Relaxed surfaces of CoGa4Fe18Te4 (P4/mmm)

Miller indices refer to the conventional cell with roughly a = 10.6 Å, c = 3.7 Å. A slab's termination, or an adsorbate's site, needn't be the most stable one. Unless it was free, the lattice is the bulk crystal's, which may come from another functional.

A (100) slab (2 Co, 36 Fe, 8 Ga and 8 Te atoms, net moment 104.8 μB), relaxed in r2SCAN:
54
Lattice="7.2787 0 0 3.6393 10.564 0 0 0 24.824" pbc="T T F"
Te 3.639 2.507 6.949
Te 7.279 8.057 6.949
Fe 3.639 0 7.511
Fe 1.883 1.417 8.64
Fe 5.396 1.417 8.64
Fe 5.522 9.147 8.64
Fe 9.035 9.147 8.64
Te 7.279 5.159 9.48
Te 3.639 5.405 9.48
Ga 0 0 9.596
Fe 3.639 2.689 9.777
Fe 7.279 7.875 9.777
Fe 7.279 2.562 9.944
Fe 3.639 8.002 9.944
Ga 3.639 0 9.973
Fe 1.779 1.299 11.128
Fe 5.5 1.299 11.128
Fe 1.841 3.964 11.114
Fe 5.438 3.964 11.114
Fe 5.48 6.6 11.114
Fe 9.077 6.6 11.114
Fe 5.418 9.265 11.128
Fe 9.139 9.265 11.128
Co 0 0 12.37
Ga 3.639 2.632 12.355
Fe 3.639 5.282 12.412
Fe 7.279 5.282 12.412
Ga 7.279 7.932 12.355
Co 3.639 0 12.454
Ga 7.279 2.632 12.469
Ga 3.639 7.932 12.469
Fe 1.86 1.299 13.696
Fe 5.418 1.299 13.696
Fe 1.798 3.964 13.71
Fe 5.48 3.964 13.71
Fe 5.438 6.6 13.71
Fe 9.12 6.6 13.71
Fe 5.5 9.265 13.696
Fe 9.058 9.265 13.696
Ga 0 0 14.851
Fe 3.639 2.562 14.88
Fe 7.279 8.002 14.88
Fe 7.279 2.689 15.047
Fe 3.639 7.875 15.047
Ga 3.639 0 15.228
Te 3.639 5.159 15.344
Te 7.279 5.405 15.344
Fe 1.756 1.417 16.184
Fe 5.522 1.417 16.184
Fe 5.396 9.147 16.184
Fe 9.162 9.147 16.184
Fe 0 0 17.313
Te 7.279 2.507 17.875
Te 3.639 8.057 17.875

A (221) slab (4 Co, 72 Fe, 16 Ga and 16 Te atoms, net moment 210.4 μB), relaxed in r2SCAN with the first 40 atoms held:
108
Lattice="12.8287 0 0 4.1297 12.1459 0 0 0 27.2024" pbc="T T F"
Fe 6.69 0.311 12.317
Fe 2.471 1.77 12.343
Fe 8.838 1.795 12.319
Co 4.569 3.273 12.317
Fe 10.984 3.273 12.317
Fe 6.668 4.775 12.291
Fe 13.13 4.75 12.315
Fe 2.448 6.234 12.317
Fe 8.755 6.271 12.253
Fe 4.544 7.789 12.319
Fe 6.634 9.346 12.317
Fe 8.724 10.902 12.315
Fe 0.383 0.275 12.382
Fe 4.603 1.045 13.62
Ga 6.717 2.542 13.604
Ga 13.186 2.524 13.637
Fe 2.471 4.021 13.62
Fe 8.838 4.029 13.587
Ga 4.569 5.541 13.604
Fe 6.659 7.07 13.587
Te 15.11 8.645 13.553
Te 13.049 11.523 13.553
Ga 6.634 11.671 13.637
Fe 11.065 1.038 13.654
Te 10.984 5.689 13.688
Te 8.922 8.568 13.688
Fe 4.544 10.142 13.654
Fe 0.406 0.291 14.95
Fe 6.773 0.316 14.926
Co 2.504 1.794 14.924
Fe 8.919 1.794 14.924
Fe 4.603 3.296 14.898
Fe 11.065 3.271 14.921
Fe 6.69 4.792 14.859
Fe 13.212 4.755 14.924
Fe 2.48 6.31 14.926
Fe 4.569 7.867 14.924
Fe 6.659 9.423 14.921
Fe 8.755 10.978 14.924
Fe 15.277 10.942 14.988
Fe 4.685 3.355 7.26
Fe 6.633 4.751 7.401
Te 13.106 2.736 8.043
Te 6.809 11.528 8.043
Ga 6.803 2.384 8.237
Ga 4.447 5.673 8.237
Fe 4.494 1.231 8.5
Fe 2.612 3.859 8.5
Fe 8.721 4.032 8.665
Fe 6.625 6.959 8.665
Fe 2.341 1.677 9.672
Fe 4.658 3.336 9.726
Fe 11.013 3.295 9.703
Fe 6.665 9.366 9.703
Fe 6.618 0.459 9.83
Fe 8.729 1.877 9.803
Co 6.711 4.807 9.78
Fe 2.565 6.118 9.83
Fe 8.823 6.319 9.802
Fe 4.587 7.66 9.803
Fe 13.111 4.625 9.852
Fe 8.599 10.924 9.852
Te 13.138 7.134 10.589
Te 10.984 10.142 10.589
Te 10.943 0.812 10.805
Te 4.291 10.099 10.805
Fe 13.128 2.432 10.984
Fe 6.691 2.588 11.009
Fe 4.604 5.502 11.009
Fe 10.974 5.545 10.981
Fe 8.783 8.604 10.981
Fe 6.528 11.647 10.984
Ga 4.508 1.072 11.065
Ga 2.466 3.923 11.065
Ga 8.853 4.049 11.086
Ga 6.684 7.078 11.086
Ga 4.586 1.131 16.175
Fe 13.184 2.467 16.197
Fe 6.722 2.645 16.237
Ga 2.547 3.978 16.175
Fe 4.668 5.513 16.237
Fe 15.292 8.553 16.183
Fe 6.58 11.688 16.197
Fe 13.02 11.725 16.183
Ga 11.041 0.899 16.344
Ga 4.405 10.164 16.344
Te 8.957 4.224 16.446
Te 6.882 7.12 16.446
Te 13.076 7.1 16.684
Te 10.931 10.094 16.684
Fe 6.681 0.457 17.385
Fe 8.783 1.7 17.42
Fe 11.196 3.132 17.392
Fe 13.233 4.619 17.369
Fe 2.583 6.178 17.385
Fe 4.437 7.768 17.42
Fe 6.57 9.592 17.392
Fe 8.633 11.042 17.369
Co 0.508 0.364 17.464
Fe 2.443 1.75 17.464
Fe 4.715 3.377 17.595
Fe 4.409 1.223 18.788
Fe 2.577 3.781 18.788
Ga 13.097 2.643 18.857
Ga 6.719 11.549 18.857
Te 6.776 2.311 19.205
Te 4.369 5.672 19.205
Fe 2.173 1.557 19.814

A (211) slab (4 Co, 72 Fe, 16 Ga and 16 Te atoms, net moment 209.8 μB), relaxed in r2SCAN with the first 52 atoms held:
108
Lattice="11.1733 0 0 -2.3708 12.6078 0 0 0 28.2329" pbc="T T F"
Fe 8.238 3.509 11.399
Fe 2.124 6.677 11.415
Fe 7.063 9.766 11.433
Ga 6.432 5.327 11.768
Fe 0.252 8.452 11.786
Ga 5.246 11.576 11.804
Fe 4.615 7.137 12.14
Fe 5.81 0.786 12.174
Fe -1.619 10.226 12.158
Te 3.805 2.593 12.47
Fe 8.867 5.812 12.454
Ga 2.78 8.927 12.516
Fe 7.682 12.007 12.525
Fe 7.063 7.597 12.846
Fe 8.238 1.243 12.875
Fe 0.938 10.707 12.896
Te 1.438 0.05 13.153
Fe 6.432 3.087 13.228
Co 5.246 9.391 13.228
Te 0.252 6.124 13.303
Fe 4.625 4.931 13.581
Fe 9.554 8.074 13.56
Fe 3.43 11.184 13.61
Fe 2.811 6.775 13.931
Ga 7.712 9.854 13.94
Fe 3.996 0.361 14.002
Te 9.058 3.581 13.986
Fe 7.053 5.387 14.282
Fe 0.938 8.555 14.298
Fe 5.877 11.644 14.316
Ga 6.432 0.846 14.687
Ga 5.246 7.205 14.651
Fe -0.933 10.33 14.669
Fe 3.43 9.015 15.023
Fe 8.369 12.104 15.041
Fe 4.625 2.664 15.057
Fe 7.682 7.69 15.337
Fe 8.867 1.277 15.408
Te 2.62 4.471 15.353
Ga 1.595 10.805 15.399
Fe 5.877 9.475 15.729
Fe 7.053 3.121 15.758
Fe -0.247 12.585 15.779
Te 0.252 1.928 16.036
Fe 5.246 4.965 16.111
Co 4.061 11.269 16.111
Te -0.933 8.002 16.186
Fe 8.369 9.953 16.443
Fe 4.615 0.455 16.493
Fe 3.44 6.809 16.464
Fe 1.626 8.653 16.814
Ga 6.527 11.733 16.823
Te 1.507 8.591 7.108
Fe 3.561 6.9 7.348
Fe 5.805 7.396 8.035
Fe 3.922 9.157 8.27
Fe 3.747 4.806 8.686
Ga 6.46 9.761 8.669
Fe 8.219 7.931 8.802
Fe 1.569 6.737 9.011
Te 5.312 0.795 9.195
Fe -0.321 8.361 9.213
Fe 5.953 5.308 9.343
Fe 4.592 11.366 9.375
Fe 8.832 10.085 9.731
Te 1.435 4.271 9.848
Ga 4.004 7.077 9.77
Fe 2.124 8.962 9.97
Fe 8.352 5.719 10.066
Te 0.18 10.888 10.14
Fe 7.021 11.8 10.085
Co 6.469 7.538 10.408
Fe 7.52 1.254 10.51
Fe 5.743 3.107 10.595
Fe -0.349 6.171 10.642
Te 10.103 1.618 10.674
Fe 4.641 9.322 10.708
Fe 3.907 4.901 11.111
Ga 8.979 7.967 11.115
Fe 2.751 11.21 11.089
Fe 2.868 2.16 16.768
Te 7.951 5.426 17.003
Fe 7.024 0.94 17.176
Fe 5.953 7.304 17.184
Fe -0.247 10.429 17.184
Ga 4.114 9.123 17.476
Fe -2.086 12.141 17.488
Ga 5.141 2.779 17.706
Fe 9.458 1.375 17.769
Fe 3.475 4.707 17.848
Fe 2.257 10.919 17.861
Ga 2.788 0.164 18.248
Fe 7.575 3.058 18.176
Fe 6.627 9.475 18.28
Fe 5.776 5.176 18.557
Fe 4.664 11.404 18.562
Te 1.568 6.372 18.759
Fe 4.119 6.975 18.835
Co 5.298 0.442 18.872
Fe 2.224 8.844 19.176
Fe 6.96 11.744 19.314
Te 9.091 10.207 19.391
Fe 0.54 10.712 19.512
Ga 7.83 1.151 19.681
Fe 4.777 9.406 19.941
Te 6.348 7.318 20.148
Ga 2.781 10.905 20.471
Fe 5.018 11.718 20.873

A (101) slab (4 Co, 72 Fe, 16 Ga and 16 Te atoms, net moment 207.2 μB), relaxed in r2SCAN with the first 48 atoms held:
108
Lattice="10.564 0 0 0 11.1733 0 0 0 28.4879" pbc="T T F"
Fe 1.294 4.187 11.429
Fe 3.93 4.177 11.433
Fe 6.634 4.177 11.433
Fe 9.27 4.187 11.429
Fe 0 8.55 11.851
Te 2.778 8.55 11.851
Te 7.786 8.55 11.851
Fe 1.294 1.74 12.272
Fe 3.93 1.75 12.269
Fe 6.634 1.75 12.269
Fe 9.27 1.74 12.272
Ga 0 6.022 12.722
Fe 2.576 5.991 12.732
Fe 7.988 5.991 12.732
Te 5.282 6.183 12.666
Fe 1.284 10.422 13.131
Fe 9.28 10.422 13.131
Co 0 3.556 13.571
Ga 2.608 3.556 13.571
Fe 5.282 3.556 13.571
Ga 7.956 3.556 13.571
Fe 1.284 7.864 14.012
Fe 9.28 7.864 14.012
Ga 0 1.09 14.421
Fe 2.576 1.121 14.41
Fe 7.988 1.121 14.41
Te 5.282 0.929 14.476
Fe 1.294 5.373 14.87
Fe 3.93 5.363 14.873
Fe 6.634 5.363 14.873
Fe 9.27 5.373 14.87
Fe 0 9.736 15.292
Te 2.778 9.736 15.292
Te 7.786 9.736 15.292
Fe 1.294 2.925 15.713
Fe 3.93 2.935 15.71
Fe 6.634 2.935 15.71
Fe 9.27 2.925 15.713
Te 5.282 7.368 16.107
Ga 0 7.207 16.163
Fe 2.576 7.177 16.173
Fe 7.988 7.177 16.173
Fe 1.284 0.434 16.572
Fe 9.28 0.434 16.572
Co 0 4.742 17.012
Ga 2.608 4.742 17.012
Fe 5.282 4.742 17.012
Ga 7.956 4.742 17.012
Fe 1.271 5.167 7.318
Fe 9.293 5.167 7.318
Te 2.528 7.434 7.936
Te 8.036 7.434 7.936
Fe 1.261 2.868 8.079
Fe 9.303 2.868 8.079
Fe 3.725 3.092 8.104
Fe 6.839 3.092 8.104
Fe 0 7.23 8.553
Fe 3.744 0.803 8.825
Fe 6.82 0.803 8.825
Fe 1.27 0.525 8.948
Fe 9.294 0.525 8.948
Te 5.282 5.058 9.058
Ga 0 4.758 9.398
Fe 2.595 4.948 9.351
Fe 7.969 4.948 9.351
Fe 1.299 9.185 9.626
Fe 9.265 9.185 9.626
Fe 5.282 2.427 10.093
Co 0 2.327 10.218
Ga 2.56 2.428 10.214
Ga 8.004 2.428 10.214
Fe 1.32 6.706 10.559
Fe 9.244 6.706 10.559
Te 5.282 10.9 10.725
Ga 0 11.006 11.009
Fe 2.566 11.115 11.002
Fe 7.998 11.115 11.002
Fe 1.292 9.082 17.422
Fe 9.271 9.082 17.422
Fe 2.607 2.214 17.798
Fe 7.957 2.214 17.798
Ga 0 2.275 17.798
Te 5.282 1.977 17.906
Fe 1.307 6.534 18.229
Fe 9.257 6.534 18.229
Fe 3.969 6.542 18.285
Fe 6.595 6.542 18.285
Fe 0 10.903 18.615
Fe 3.936 3.966 19.13
Fe 6.628 3.966 19.13
Fe 1.297 4.094 19.097
Fe 9.267 4.094 19.097
Te 2.615 10.907 19.115
Te 7.949 10.907 19.115
Fe 2.53 8.226 19.427
Fe 8.034 8.226 19.427
Ga 0 8.345 19.526
Fe 1.32 1.81 19.911
Fe 9.244 1.81 19.911
Te 5.282 8.213 20.101
Co 0 5.876 20.182
Fe 5.282 5.612 20.301
Ga 2.609 5.932 20.362
Ga 7.955 5.932 20.362
Fe 2.542 3.625 21.133
Fe 8.022 3.625 21.133
Ga 0 3.44 21.318
Te 5.282 3.357 21.632

A (201) slab (4 Co, 72 Fe, 16 Ga and 16 Te atoms, net moment 209.5 μB), relaxed in r2SCAN with the first 40 atoms held:
108
Lattice="10.564 0 0 0 12.8287 0 0 0 27.0596" pbc="T T F"
Fe 1.294 6.161 11.596
Fe 3.93 6.17 11.59
Fe 6.634 6.17 11.59
Fe 9.27 6.161 11.596
Fe 1.284 12.528 11.629
Fe 9.28 12.528 11.629
Fe 0 1.845 12.36
Te 2.778 1.845 12.36
Te 7.786 1.845 12.36
Co 0 8.259 12.36
Ga 2.608 8.259 12.36
Fe 5.282 8.259 12.36
Ga 7.956 8.259 12.36
Fe 1.284 3.991 13.091
Fe 9.28 3.991 13.091
Fe 3.93 10.349 13.13
Fe 6.634 10.349 13.13
Fe 1.294 10.358 13.124
Fe 9.27 10.358 13.124
Ga 0 6.112 13.839
Fe 2.576 6.138 13.821
Fe 7.988 6.138 13.821
Te 5.282 12.612 13.78
Te 5.282 5.972 13.936
Fe 2.576 12.445 13.895
Fe 7.988 12.445 13.895
Ga 0 12.472 13.877
Fe 1.284 1.764 14.625
Fe 9.28 1.764 14.625
Fe 1.294 8.226 14.592
Fe 3.93 8.235 14.587
Fe 6.634 8.235 14.587
Fe 9.27 8.226 14.592
Fe 0 3.91 15.356
Te 2.778 3.91 15.356
Te 7.786 3.91 15.356
Co 0 10.324 15.356
Ga 2.608 10.324 15.356
Fe 5.282 10.324 15.356
Ga 7.956 10.324 15.356
Fe 3.98 6.248 7.363
Fe 6.584 6.248 7.363
Fe 1.306 6.312 7.405
Fe 9.258 6.312 7.405
Te 5.282 8.618 7.36
Ga 0 8.476 7.629
Fe 2.599 8.387 7.935
Fe 7.965 8.387 7.935
Fe 1.322 4.156 8.711
Fe 3.82 4.248 8.653
Fe 6.744 4.248 8.653
Fe 9.242 4.156 8.711
Fe 1.282 10.361 8.77
Fe 9.282 10.361 8.77
Te 2.543 12.64 8.902
Te 8.021 12.64 8.902
Co 0 6.227 9.432
Fe 5.282 6.283 9.445
Ga 2.627 6.275 9.481
Ga 7.937 6.275 9.481
Fe 0 12.662 9.55
Fe 1.313 1.94 10.075
Fe 9.251 1.94 10.075
Fe 1.284 8.316 10.099
Fe 9.28 8.316 10.099
Fe 3.955 8.381 10.05
Fe 6.609 8.381 10.05
Te 5.282 10.634 10.734
Te 5.282 3.77 10.808
Ga 0 4.024 10.876
Fe 2.58 4.099 10.885
Fe 7.984 4.099 10.885
Fe 2.609 10.482 10.873
Fe 7.955 10.482 10.873
Ga 0 10.402 10.954
Fe 1.346 6.068 16.089
Fe 9.218 6.068 16.089
Fe 1.292 12.435 16.084
Fe 3.965 12.403 16.109
Fe 6.599 12.403 16.109
Fe 9.272 12.435 16.084
Fe 2.584 1.583 16.764
Fe 7.98 1.583 16.764
Fe 2.621 8.079 16.816
Fe 7.943 8.079 16.816
Ga 0 8.173 16.768
Ga 0 1.737 17.016
Te 5.282 7.867 16.973
Te 5.282 1.68 17.467
Fe 1.228 3.939 17.515
Fe 9.336 3.939 17.515
Fe 1.306 10.255 17.539
Fe 9.258 10.255 17.539
Fe 3.94 10.122 17.606
Fe 6.624 10.122 17.606
Fe 0 6.041 18.17
Co 0 12.194 18.159
Fe 5.282 12.03 18.288
Ga 2.613 12.377 18.266
Ga 7.951 12.377 18.266
Te 2.522 5.899 18.83
Te 8.042 5.899 18.83
Fe 1.379 8.227 18.927
Fe 9.185 8.227 18.927
Fe 2.544 10.351 19.614
Fe 8.02 10.351 19.614
Ga 0 10.12 19.856
Te 5.282 10.223 20.183

A (111) slab (4 Co, 72 Fe, 16 Ga and 16 Te atoms, net moment 208.6 μB), relaxed in r2SCAN with the first 47 atoms held:
108
Lattice="11.1733 0 0 1.1854 11.1102 0 0 0 28.921" pbc="T T F"
Fe 7.617 1.825 12.016
Fe 9.433 6.019 12.016
Fe 2.623 7.38 12.016
Fe 6.986 8.742 12.016
Fe 11.238 10.103 11.976
Fe 5.182 4.658 12.057
Fe 5.81 0.136 12.836
Ga 7.617 4.368 12.844
Fe 0.752 5.763 12.836
Ga 5.151 7.111 12.844
Fe 9.433 8.481 12.818
Te 10.244 1.545 12.877
Te 2.623 10.022 12.877
Fe 11.925 8.205 13.631
Fe 9.424 10.987 13.631
Fe 5.81 2.708 13.673
Fe 10.052 4.139 13.652
Fe 3.309 5.49 13.673
Co 7.617 6.848 13.652
Fe 5.182 9.557 13.652
Te 3.805 1.04 14.428
Te 1.438 3.673 14.428
Fe 8.238 2.449 14.469
Fe 5.801 5.215 14.486
Ga 10.083 6.585 14.46
Fe 3.309 7.932 14.469
Ga 7.617 9.327 14.46
Fe 10.052 9.037 15.248
Fe 6.432 0.76 15.288
Fe 3.996 3.593 15.328
Fe 8.248 4.954 15.288
Fe 1.438 6.315 15.288
Fe 5.801 7.676 15.288
Te 9.058 0.479 16.148
Ga 6.432 3.302 16.116
Fe 10.74 4.698 16.107
Ga 3.966 6.045 16.116
Fe 8.248 7.415 16.09
Te 1.438 8.956 16.148
Fe 5.81 10.181 16.107
Fe 4.625 1.642 16.945
Fe 8.867 3.073 16.924
Fe 2.124 4.425 16.945
Co 6.432 5.782 16.924
Fe 10.74 7.139 16.903
Fe 3.996 8.491 16.924
Fe 8.238 9.922 16.903
Fe 7.923 5.145 7.291
Fe 5.957 7.332 7.291
Te 6.399 3.005 7.527
Te 3.667 6.044 7.527
Fe 10.381 5.006 8.012
Fe 8.247 7.414 8.015
Fe 6.079 9.791 8.012
Fe 8.664 3.011 8.86
Fe 6.138 5.518 8.881
Fe 10.547 7.219 8.896
Fe 3.913 8.296 8.86
Fe 8.297 9.722 8.896
Te 11.242 2.686 9.016
Te 3.863 10.894 9.016
Fe 6.972 1.162 9.462
Fe 1.895 6.81 9.462
Ga 8.663 5.484 9.689
Ga 6.372 8.032 9.689
Fe 10.718 9.635 9.653
Fe 9.436 1.046 10.308
Fe 2.041 9.272 10.308
Fe 6.918 3.686 10.397
Fe 11.187 5.192 10.368
Fe 4.399 6.487 10.397
Fe 6.35 10.574 10.368
Co 8.801 7.912 10.507
Te 4.938 2.059 11.11
Te 2.571 4.691 11.11
Fe 9.476 3.515 11.175
Ga 11.327 7.659 11.213
Fe 4.501 9.05 11.175
Ga 8.817 10.45 11.213
Fe 6.93 6.23 11.273
Fe 7.052 1.382 17.725
Fe 4.636 4.168 17.685
Ga 8.896 5.591 17.683
Fe 2.122 6.866 17.725
Ga 6.503 8.253 17.683
Te 11.398 2.723 18.126
Te 3.917 11.045 18.126
Fe 2.94 2.643 18.48
Fe 7.047 3.938 18.495
Fe 11.452 5.38 18.49
Fe 4.663 6.589 18.495
Fe 9.027 8.115 18.524
Fe 6.564 10.817 18.49
Fe 9.35 3.747 19.286
Fe 7.038 6.327 19.323
Fe 4.718 8.9 19.286
Ga 5.21 2.285 19.361
Ga 2.824 4.938 19.361
Te 11.478 7.688 19.837
Te 8.862 10.598 19.837
Fe 7.543 2.151 20.017
Co 5.231 4.702 20.048
Fe 2.939 7.272 20.017
Fe 9.313 6.207 20.144
Fe 7.16 8.602 20.144
Ga 7.67 4.369 21.031
Ga 5.158 7.163 21.031
Fe 7.413 6.665 21.663

A (001) slab (3 Co, 54 Fe, 12 Ga and 12 Te atoms, net moment 155.6 μB), relaxed in r2SCAN with the first 27 atoms held:
81
Lattice="10.564 0 0 0 10.564 0 0 0 23.3583" pbc="T T F"
Fe 1.294 1.294 10.769
Fe 3.93 1.284 10.769
Fe 6.634 1.284 10.769
Fe 9.27 1.294 10.769
Fe 1.284 3.93 10.769
Fe 9.28 3.93 10.769
Fe 1.284 6.634 10.769
Fe 9.28 6.634 10.769
Fe 1.294 9.27 10.769
Fe 3.93 9.28 10.769
Fe 6.634 9.28 10.769
Fe 9.27 9.27 10.769
Co 0 0 12.589
Ga 2.608 0 12.589
Fe 5.282 0 12.589
Ga 7.956 0 12.589
Ga 0 2.608 12.589
Fe 2.576 2.576 12.589
Fe 7.988 2.576 12.589
Te 5.282 2.778 12.589
Fe 0 5.282 12.589
Te 2.778 5.282 12.589
Te 7.786 5.282 12.589
Te 5.282 7.786 12.589
Ga 0 7.956 12.589
Fe 2.576 7.988 12.589
Fe 7.988 7.988 12.589
Fe 1.246 1.246 7.195
Fe 3.734 1.192 7.234
Fe 6.83 1.192 7.234
Fe 9.318 1.246 7.195
Fe 1.192 3.734 7.234
Fe 9.372 3.734 7.234
Fe 1.192 6.83 7.234
Fe 9.372 6.83 7.234
Fe 1.246 9.318 7.195
Fe 9.318 9.318 7.195
Fe 3.734 9.372 7.234
Fe 6.83 9.372 7.234
Te 5.282 2.763 8.743
Te 2.763 5.282 8.743
Te 7.801 5.282 8.743
Te 5.282 7.801 8.743
Fe 5.282 0 8.947
Fe 0 5.282 8.947
Co 0 0 9.024
Ga 2.552 0 9.042
Ga 8.012 0 9.042
Ga 0 2.552 9.042
Fe 2.605 2.605 9.035
Fe 7.959 2.605 9.035
Ga 0 8.012 9.042
Fe 2.605 7.959 9.035
Fe 7.959 7.959 9.035
Fe 1.31 1.31 14.341
Fe 9.254 1.31 14.341
Fe 1.31 9.254 14.341
Fe 9.254 9.254 14.341
Fe 3.957 1.337 14.387
Fe 6.607 1.337 14.387
Fe 1.337 3.957 14.387
Fe 9.227 3.957 14.387
Fe 1.337 6.607 14.387
Fe 9.227 6.607 14.387
Fe 3.957 9.227 14.387
Fe 6.607 9.227 14.387
Co 0 0 15.931
Fe 2.542 2.542 16.04
Fe 8.022 2.542 16.04
Fe 2.542 8.022 16.04
Fe 8.022 8.022 16.04
Ga 2.6 0 16.141
Fe 5.282 0 16.07
Ga 7.964 0 16.141
Ga 0 2.6 16.141
Fe 0 5.282 16.07
Ga 0 7.964 16.141
Te 5.282 2.516 16.601
Te 2.516 5.282 16.601
Te 8.048 5.282 16.601
Te 5.282 8.048 16.601
